Relaxed structures from a DFT study of interstitial Fe at the coherent twin boundary on (111) in Ge (Fd-3m)

They can include metastable forms, forms that only their symmetry keeps from distorting, and reference structures, such as a clean host or a free molecule. Many lattices were held, and may come from another functional. Learned potentials proposed many of the starting structures, and made any amorphous part.

A periodic cell with the fault and a point defect at one site (1 Fe and 240 Ge atoms, net moment 2 μB), relaxed in r2SCAN:
241
Lattice="12.0491 -6.9566 0 0 13.9131 0 0 0 32.8123" pbc="T T T"
Ge 6.025 -3.479 2.444
Ge 10.042 -3.48 2.444
Ge 0.001 -0.001 2.445
Ge 4.017 -0.001 2.446
Ge 8.033 -0.001 2.445
Ge 2.009 3.477 2.446
Ge 6.025 3.477 2.446
Ge 10.041 3.477 2.444
Ge 0.002 6.955 2.444
Ge 4.017 6.955 2.445
Ge 8.033 6.955 2.444
Ge 2.009 10.434 2.444
Ge 8.034 -4.639 3.257
Ge 2.01 -1.16 3.262
Ge 6.026 -1.16 3.262
Ge 10.043 -1.16 3.258
Ge 0.002 2.318 3.262
Ge 4.018 2.318 3.262
Ge 8.034 2.317 3.262
Ge 2.01 5.796 3.262
Ge 6.026 5.796 3.262
Ge 10.042 5.796 3.258
Ge 0.002 9.274 3.258
Ge 4.018 9.274 3.259
Ge 6.026 -1.162 5.717
Ge 10.042 -1.163 5.711
Ge 0 2.315 5.717
Ge 4.017 2.317 5.716
Ge 8.034 2.315 5.717
Ge 2.009 5.795 5.716
Ge 6.024 5.795 5.717
Ge 10.04 5.794 5.711
Ge 0.001 9.272 5.71
Ge 4.017 9.272 5.712
Ge 8.033 9.272 5.71
Ge 2.008 12.751 5.717
Ge 8.037 -2.323 6.531
Ge 2.01 1.157 6.538
Ge 6.025 1.157 6.538
Ge 10.046 1.155 6.532
Ge 0.001 4.635 6.533
Ge 4.018 4.636 6.538
Ge 8.034 4.636 6.533
Ge 12.047 4.633 6.532
Ge 2.009 8.116 6.534
Ge 6.026 8.116 6.534
Ge 10.039 8.112 6.532
Ge 4.018 11.59 6.533
Ge 8.04 -2.325 9.008
Ge 2.011 1.156 9.016
Ge 6.024 1.156 9.016
Ge 10.049 1.152 9.008
Ge 0.001 4.633 9.009
Ge 4.018 4.635 9.017
Ge 8.034 4.633 9.009
Ge 12.044 4.632 9.008
Ge 2.008 8.117 9.011
Ge 6.027 8.117 9.011
Ge 10.035 8.109 9.008
Ge 4.018 11.587 9.01
Ge 12.042 -4.646 9.821
Ge 6.03 -1.169 9.821
Ge 10.045 -1.165 9.834
Ge 4.017 2.317 9.846
Ge 8.04 2.31 9.821
Ge 2.006 5.798 9.827
Ge 6.028 5.798 9.827
Ge 10.038 5.791 9.834
Ge 0 9.273 9.839
Ge 4.017 9.27 9.837
Ge 8.033 9.273 9.839
Ge 2.004 12.744 9.821
Ge 12.038 -4.643 12.271
Ge 6.031 -1.178 12.271
Ge 10.046 -1.166 12.291
Ge 4.018 2.311 12.308
Ge 8.047 2.313 12.271
Ge 2.003 5.798 12.279
Ge 6.034 5.798 12.279
Ge 10.04 5.791 12.291
Ge 0 9.271 12.299
Ge 4.018 9.268 12.294
Ge 8.036 9.271 12.299
Ge 2.005 12.736 12.271
Ge 10.043 -3.482 13.118
Ge 4.018 -0.03 13.075
Ge 8.031 -0.005 13.089
Ge 1.987 3.478 13.083
Ge 6.048 3.478 13.083
Ge 10.041 3.475 13.118
Ge 4.018 6.942 13.098
Ge -0.001 6.953 13.117
Ge 8.036 6.954 13.118
Ge 2.01 10.427 13.115
Ge 6.024 10.427 13.116
Ge 0.005 13.908 13.09
Ge 4.021 -0.013 15.525
Ge 8.062 -0.036 15.544
Ge 1.893 3.481 15.532
Ge 6.139 3.476 15.532
Ge 12.028 6.922 15.545
Ge 10.05 -3.479 15.58
Ge 10.033 3.477 15.58
Ge 4.02 6.939 15.556
Ge 0.003 6.978 15.579
Ge 8.034 6.979 15.579
Ge 2.021 10.437 15.577
Ge 6.012 10.439 15.578
Fe 4.017 2.321 15.984
Ge 10.051 -5.796 16.393
Ge 4.015 -2.3 16.417
Ge 8.033 -2.34 16.393
Ge 12.023 -2.282 16.429
Ge 1.897 1.162 16.44
Ge 6.142 1.157 16.44
Ge 10.034 1.161 16.393
Ge 4.015 4.652 16.448
Ge 8.057 4.673 16.428
Ge 2.023 8.113 16.395
Ge 6.015 8.114 16.396
Ge 0.001 11.573 16.394
Ge 10.043 -5.793 18.855
Ge 4.017 -2.304 18.875
Ge 8.036 -2.316 18.855
Ge 1.988 1.161 18.89
Ge 6.048 1.16 18.889
Ge 10.042 1.163 18.856
Ge 0.004 4.643 18.884
Ge 8.03 4.643 18.883
Ge 4.017 4.668 18.898
Ge 2.011 8.124 18.857
Ge 6.025 8.124 18.858
Ge -0.001 11.598 18.856
Ge 8.035 -4.633 19.674
Ge 12.037 -4.632 19.702
Ge 6.032 -1.16 19.693
Ge 10.038 -1.153 19.682
Ge 4.017 2.327 19.665
Ge 8.046 2.325 19.701
Ge 2.004 5.816 19.702
Ge 6.03 5.815 19.702
Ge 10.044 5.803 19.682
Ge 0 9.28 19.674
Ge 4.017 9.283 19.679
Ge 2.001 12.754 19.693
Ge 8.035 -4.634 22.134
Ge 2.007 -1.159 22.146
Ge 6.029 -1.159 22.145
Ge 10.039 -1.153 22.139
Ge 4.018 2.322 22.127
Ge 10.046 5.804 22.139
Ge 0.001 9.279 22.133
Ge 4.018 9.281 22.136
Ge 12.043 -4.628 22.152
Ge 8.042 2.328 22.151
Ge 2.004 5.808 22.152
Ge 6.031 5.808 22.151
Ge 6.027 -3.478 22.961
Ge 10.035 -3.471 22.965
Ge 0 0.006 22.963
Ge 4.017 0.003 22.956
Ge 8.033 0.006 22.964
Ge 12.043 0.007 22.965
Ge 2.01 3.483 22.957
Ge 6.024 3.483 22.957
Ge 10.048 3.486 22.965
Ge 4.016 6.964 22.963
Ge 8.039 6.963 22.965
Ge 2.008 10.435 22.962
Ge 6.025 -3.478 25.438
Ge 10.037 -3.473 25.441
Ge 0 0.003 25.439
Ge 4.017 0.002 25.434
Ge 8.033 0.003 25.44
Ge 12.046 0.005 25.441
Ge 2.009 3.481 25.435
Ge 6.024 3.481 25.434
Ge 10.045 3.483 25.441
Ge 4.016 6.961 25.439
Ge 8.036 6.961 25.441
Ge 2.008 10.435 25.439
Ge 8.033 -4.634 26.263
Ge 2.01 -1.157 26.256
Ge 6.025 -1.157 26.256
Ge 10.041 -1.155 26.262
Ge 0 2.323 26.256
Ge 4.018 2.321 26.256
Ge 8.034 2.323 26.256
Ge 2.008 5.8 26.256
Ge 6.026 5.801 26.256
Ge 10.043 5.801 26.262
Ge 0.002 9.279 26.263
Ge 4.017 9.279 26.26
Ge 8.032 -4.636 28.715
Ge 2.008 -1.158 28.71
Ge 6.024 -1.158 28.71
Ge 10.041 -1.158 28.715
Ge 0 2.32 28.71
Ge 4.016 2.32 28.71
Ge 8.033 2.321 28.71
Ge 2.008 5.798 28.71
Ge 6.024 5.798 28.71
Ge 10.041 5.798 28.714
Ge 0 9.277 28.715
Ge 4.016 9.277 28.713
Ge 10.042 -5.795 29.528
Ge 4.017 -2.317 29.528
Ge 8.032 -2.317 29.529
Ge 2.009 1.161 29.526
Ge 6.025 1.161 29.526
Ge 10.041 1.161 29.528
Ge 0.001 4.639 29.528
Ge 4.017 4.639 29.526
Ge 8.033 4.639 29.528
Ge 2.009 8.117 29.528
Ge 6.025 8.117 29.528
Ge 0.001 11.596 29.529
Ge 10.042 -5.797 31.985
Ge 4.017 -2.318 31.984
Ge 8.033 -2.318 31.985
Ge 2.009 1.16 31.983
Ge 6.025 1.16 31.983
Ge 10.041 1.16 31.984
Ge 0.001 4.637 31.984
Ge 4.017 4.637 31.983
Ge 8.033 4.638 31.984
Ge 2.009 8.116 31.984
Ge 6.024 8.116 31.985
Ge 0.001 11.595 31.985
Ge 6.025 -3.478 32.8
Ge 10.042 -3.478 32.8
Ge 0.002 0.001 32.801
Ge 4.017 0 32.801
Ge 8.033 0.001 32.801
Ge 2.01 3.478 32.801
Ge 6.025 3.478 32.801
Ge 10.042 3.479 32.8
Ge 0.001 6.956 32.8
Ge 4.017 6.956 32.801
Ge 8.034 6.956 32.8
Ge 2.01 10.435 32.8
